Relaxed structures: Fm-3m NiO(100) on Pnma LaAsTe(001)

4 cells of NiO(100) on 2 of LaAsTe(001), with [010] along [100]; the film is strained by +0.8% and −4.8% in the plane and +1.4% along its normal. The learned potential PET-MAD placed the film on the substrate, for up to three pairs of terminations. DFT then relaxed up to 6 Å on each side of the interface, with the rest of the substrate held and the rest of the film rigid, and the same atoms of each slab alone.

The interface (20 As, 20 La, 72 Ni, 72 O and 20 Te atoms), relaxed in r2SCAN+rVV10:
204
Lattice="0 7.8981 0 -8.3667 0 0 0 0 57.6" pbc="T T F"
Te -7.319 3.256 6.826
Te -3.135 3.256 6.826
La -5.221 5.448 7.413
La -1.038 5.448 7.413
As -5.231 0.599 8.048
As -1.048 0.599 8.048
As -7.319 7.234 8.96
As -3.136 7.234 8.96
La -7.321 2.127 10.11
La -3.137 2.127 10.11
Te -5.228 4.531 10.356
Te -1.045 4.531 10.356
Te -5.229 0.729 12.227
Te -1.046 0.729 12.227
La -7.321 6.134 12.173
La -3.138 6.134 12.173
As -7.321 3.251 13.389
As -3.138 3.251 13.389
As -5.229 4.647 14.188
As -1.046 4.647 14.188
Te -7.321 7.169 15.349
Te -3.138 7.169 15.349
La -5.229 1.764 15.403
La -1.046 1.764 15.403
Te -7.321 3.22 17.407
Te -3.138 3.22 17.407
La -5.229 5.713 17.353
La -1.046 5.713 17.353
As -5.229 0.698 18.569
As -1.046 0.698 18.569
As -7.321 7.2 19.368
As -3.138 7.2 19.368
Te -5.229 4.678 20.53
Te -1.046 4.678 20.53
La -7.321 2.185 20.583
La -3.138 2.185 20.583
La -7.321 6.134 22.534
La -3.138 6.134 22.534
Te -5.229 0.729 22.587
Te -1.046 0.729 22.587
As -7.321 3.251 23.749
As -3.138 3.251 23.749
As -5.229 4.647 24.548
As -1.046 4.647 24.548
Te -7.321 7.169 25.709
Te -3.138 7.169 25.709
La -5.229 1.764 25.763
La -1.046 1.764 25.763
Te -7.322 3.288 27.735
Te -3.139 3.288 27.735
La -5.231 5.758 27.799
La -1.047 5.758 27.799
As -5.231 0.705 29.041
As -1.048 0.705 29.041
As -7.322 7.226 29.944
As -3.139 7.226 29.944
La -7.323 2.304 30.875
La -3.14 2.304 30.875
Te -5.234 4.776 31.008
Te -1.051 4.777 31.008
O -7.327 2.086 33.331
O -3.143 2.086 33.331
Ni -5.237 5.977 33.578
Ni -1.054 5.977 33.578
Ni -7.326 0.065 33.658
O -5.232 0.112 33.688
Ni -3.143 0.065 33.658
O -1.049 0.112 33.688
Ni -5.23 2.08 33.741
Ni -1.047 2.08 33.742
Ni -7.32 4.088 33.758
Ni -3.136 4.088 33.758
O -7.324 6.028 33.819
O -3.141 6.028 33.82
O -5.228 4.016 33.92
O -1.045 4.015 33.92
O -7.328 0.136 35.781
Ni -5.236 0.087 35.779
O -3.145 0.136 35.781
Ni -1.053 0.087 35.779
O -5.236 2.059 35.812
O -1.053 2.059 35.812
Ni -7.325 6.032 35.826
Ni -3.141 6.032 35.826
Ni -7.319 2.082 35.85
Ni -3.136 2.082 35.85
O -7.324 4.025 35.854
O -3.141 4.025 35.854
Ni -5.229 4.066 35.882
Ni -1.046 4.066 35.882
O -5.233 6.039 35.866
O -1.05 6.039 35.866
Ni -7.333 0.096 37.927
O -5.24 0.108 37.941
Ni -3.149 0.096 37.927
O -1.057 0.108 37.94
O -7.333 2.071 37.934
Ni -5.239 2.071 37.942
O -3.15 2.071 37.934
Ni -1.056 2.071 37.942
O -7.331 6.027 37.949
Ni -5.239 6.029 37.937
O -3.147 6.027 37.949
Ni -1.056 6.029 37.937
O -5.239 4.042 37.971
O -1.055 4.042 37.971
Ni -7.33 4.053 37.952
Ni -3.147 4.053 37.952
O -7.337 0.094 40.047
Ni -5.245 0.094 40.047
O -3.154 0.094 40.047
Ni -1.062 0.094 40.047
Ni -7.337 2.069 40.047
O -5.245 2.069 40.047
Ni -3.154 2.069 40.047
O -1.062 2.069 40.047
O -7.337 4.043 40.047
Ni -5.245 4.043 40.047
O -3.154 4.043 40.047
Ni -1.062 4.043 40.047
Ni -7.337 6.018 40.047
O -5.245 6.018 40.047
Ni -3.154 6.018 40.047
O -1.062 6.018 40.047
Ni -7.341 0.091 42.149
O -5.249 0.091 42.149
Ni -3.157 0.091 42.149
O -1.066 0.091 42.149
O -7.341 2.065 42.149
Ni -5.249 2.065 42.149
O -3.157 2.065 42.149
Ni -1.066 2.065 42.149
Ni -7.341 4.04 42.149
O -5.249 4.04 42.149
Ni -3.157 4.04 42.149
O -1.066 4.04 42.149
O -7.341 6.014 42.149
Ni -5.249 6.014 42.149
O -3.157 6.014 42.149
Ni -1.066 6.014 42.149
O -7.344 0.087 44.252
Ni -5.253 0.087 44.252
O -3.161 0.087 44.252
Ni -1.069 0.087 44.252
Ni -7.344 2.062 44.252
O -5.253 2.062 44.252
Ni -3.161 2.062 44.252
O -1.069 2.062 44.252
O -7.344 4.036 44.252
Ni -5.253 4.036 44.252
O -3.161 4.036 44.252
Ni -1.069 4.036 44.252
Ni -7.344 6.011 44.252
O -5.253 6.011 44.252
Ni -3.161 6.011 44.252
O -1.069 6.011 44.252
Ni -7.344 0.086 46.389
O -5.252 0.087 46.369
Ni -3.161 0.086 46.389
O -1.07 0.085 46.368
O -7.344 2.062 46.369
Ni -5.253 2.061 46.389
O -3.162 2.06 46.368
Ni -1.069 2.061 46.389
Ni -7.345 4.035 46.389
O -5.254 4.035 46.368
Ni -3.161 4.035 46.389
O -1.069 4.037 46.369
O -7.345 6.009 46.368
Ni -5.252 6.01 46.389
O -3.16 6.011 46.369
Ni -1.069 6.01 46.389
O -7.345 0.085 48.498
Ni -5.253 0.084 48.517
O -3.16 0.085 48.497
Ni -1.069 0.084 48.516
Ni -7.344 2.059 48.517
O -5.252 2.059 48.497
Ni -3.161 2.059 48.516
O -1.07 2.06 48.498
O -7.344 4.034 48.497
Ni -5.253 4.034 48.516
O -3.162 4.035 48.498
Ni -1.069 4.033 48.517
Ni -7.344 6.008 48.516
O -5.253 6.009 48.498
Ni -3.161 6.008 48.517
O -1.069 6.008 48.497
Ni -7.345 0.083 50.643
Ni -3.162 0.083 50.643
Ni -5.254 2.058 50.643
Ni -1.07 2.058 50.643
Ni -7.345 4.032 50.643
Ni -3.162 4.032 50.643
Ni -5.253 6.007 50.643
Ni -1.07 6.007 50.643
O -5.254 0.084 50.655
O -1.07 0.084 50.653
O -7.346 2.058 50.655
O -3.162 2.058 50.653
O -5.254 4.033 50.653
O -1.071 4.033 50.655
O -7.345 6.008 50.653
O -3.163 6.007 50.655

The strained slab of Fm-3m NiO(100) alone (72 Ni and 72 O atoms), relaxed in r2SCAN+rVV10:
144
Lattice="0 7.8981 0 -8.3667 0 0 0 0 30.24" pbc="T T F"
Ni -7.32 0.126 6.706
O -5.23 0.124 6.693
Ni -3.136 0.126 6.706
O -1.047 0.124 6.693
O -7.322 2.098 6.693
Ni -5.228 2.1 6.706
O -3.139 2.098 6.693
Ni -1.045 2.1 6.706
Ni -7.32 4.075 6.706
O -5.23 4.073 6.693
Ni -3.136 4.075 6.706
O -1.047 4.073 6.693
O -7.322 6.047 6.693
Ni -5.228 6.05 6.706
O -3.139 6.047 6.694
Ni -1.045 6.05 6.706
O -7.328 0.114 8.789
Ni -5.235 0.115 8.774
O -3.145 0.114 8.789
Ni -1.052 0.115 8.774
Ni -7.327 2.089 8.774
O -5.236 2.089 8.789
Ni -3.144 2.089 8.774
O -1.053 2.089 8.788
O -7.328 4.063 8.789
Ni -5.235 4.064 8.774
O -3.145 4.063 8.789
Ni -1.052 4.064 8.774
Ni -7.327 6.038 8.774
O -5.236 6.038 8.789
Ni -3.144 6.038 8.774
O -1.053 6.038 8.789
Ni -7.327 0.115 10.897
O -5.235 0.115 10.903
Ni -3.144 0.115 10.897
O -1.052 0.115 10.902
O -7.327 2.089 10.902
Ni -5.236 2.089 10.897
O -3.143 2.089 10.902
Ni -1.052 2.089 10.897
Ni -7.327 4.064 10.897
O -5.235 4.064 10.902
Ni -3.144 4.064 10.897
O -1.052 4.064 10.902
O -7.327 6.038 10.903
Ni -5.235 6.038 10.897
O -3.143 6.038 10.902
Ni -1.052 6.038 10.897
O -7.327 0.117 13.016
Ni -5.235 0.117 13.016
O -3.143 0.117 13.016
Ni -1.052 0.117 13.016
Ni -7.327 2.091 13.016
O -5.235 2.091 13.016
Ni -3.143 2.091 13.016
O -1.052 2.091 13.016
O -7.327 4.066 13.016
Ni -5.235 4.066 13.016
O -3.143 4.066 13.016
Ni -1.052 4.066 13.016
Ni -7.327 6.04 13.016
O -5.235 6.04 13.016
Ni -3.143 6.04 13.016
O -1.052 6.04 13.016
Ni -7.33 0.113 15.119
O -5.239 0.113 15.119
Ni -3.147 0.113 15.119
O -1.055 0.113 15.119
O -7.33 2.088 15.119
Ni -5.239 2.088 15.119
O -3.147 2.088 15.119
Ni -1.055 2.088 15.119
Ni -7.33 4.062 15.119
O -5.239 4.062 15.119
Ni -3.147 4.062 15.119
O -1.055 4.062 15.119
O -7.33 6.037 15.119
Ni -5.239 6.037 15.119
O -3.147 6.037 15.119
Ni -1.055 6.037 15.119
O -7.334 0.11 17.222
Ni -5.242 0.11 17.222
O -3.151 0.11 17.222
Ni -1.059 0.11 17.222
Ni -7.334 2.084 17.222
O -5.242 2.084 17.222
Ni -3.151 2.084 17.222
O -1.059 2.084 17.222
O -7.334 4.059 17.222
Ni -5.242 4.059 17.222
O -3.151 4.059 17.222
Ni -1.059 4.059 17.222
Ni -7.334 6.033 17.222
O -5.242 6.033 17.222
Ni -3.151 6.033 17.222
O -1.059 6.033 17.222
O -5.242 0.11 19.339
O -1.06 0.108 19.338
O -7.333 2.084 19.339
O -3.151 2.082 19.338
O -5.243 4.057 19.338
O -1.058 4.059 19.339
O -7.335 6.032 19.338
O -3.15 6.033 19.339
Ni -7.334 0.108 19.358
Ni -3.151 0.108 19.358
Ni -5.242 2.083 19.358
Ni -1.059 2.083 19.358
Ni -7.334 4.058 19.358
Ni -3.15 4.058 19.358
Ni -5.242 6.032 19.358
Ni -1.059 6.032 19.358
O -7.334 0.108 21.467
Ni -5.242 0.107 21.487
O -3.15 0.107 21.467
Ni -1.059 0.107 21.486
Ni -7.334 2.081 21.487
O -5.242 2.082 21.467
Ni -3.151 2.081 21.486
O -1.059 2.082 21.467
O -7.333 4.056 21.467
Ni -5.242 4.056 21.486
O -3.151 4.057 21.467
Ni -1.059 4.056 21.487
Ni -7.334 6.03 21.486
O -5.243 6.031 21.467
Ni -3.151 6.03 21.487
O -1.058 6.031 21.467
Ni -7.335 0.106 23.612
O -5.244 0.106 23.624
Ni -3.151 0.105 23.612
O -1.06 0.106 23.622
O -7.335 2.081 23.624
Ni -5.243 2.08 23.612
O -3.151 2.081 23.622
Ni -1.06 2.08 23.612
Ni -7.335 4.055 23.612
O -5.243 4.055 23.622
Ni -3.151 4.055 23.612
O -1.06 4.055 23.624
O -7.335 6.03 23.622
Ni -5.243 6.029 23.612
O -3.152 6.03 23.624
Ni -1.06 6.029 23.612
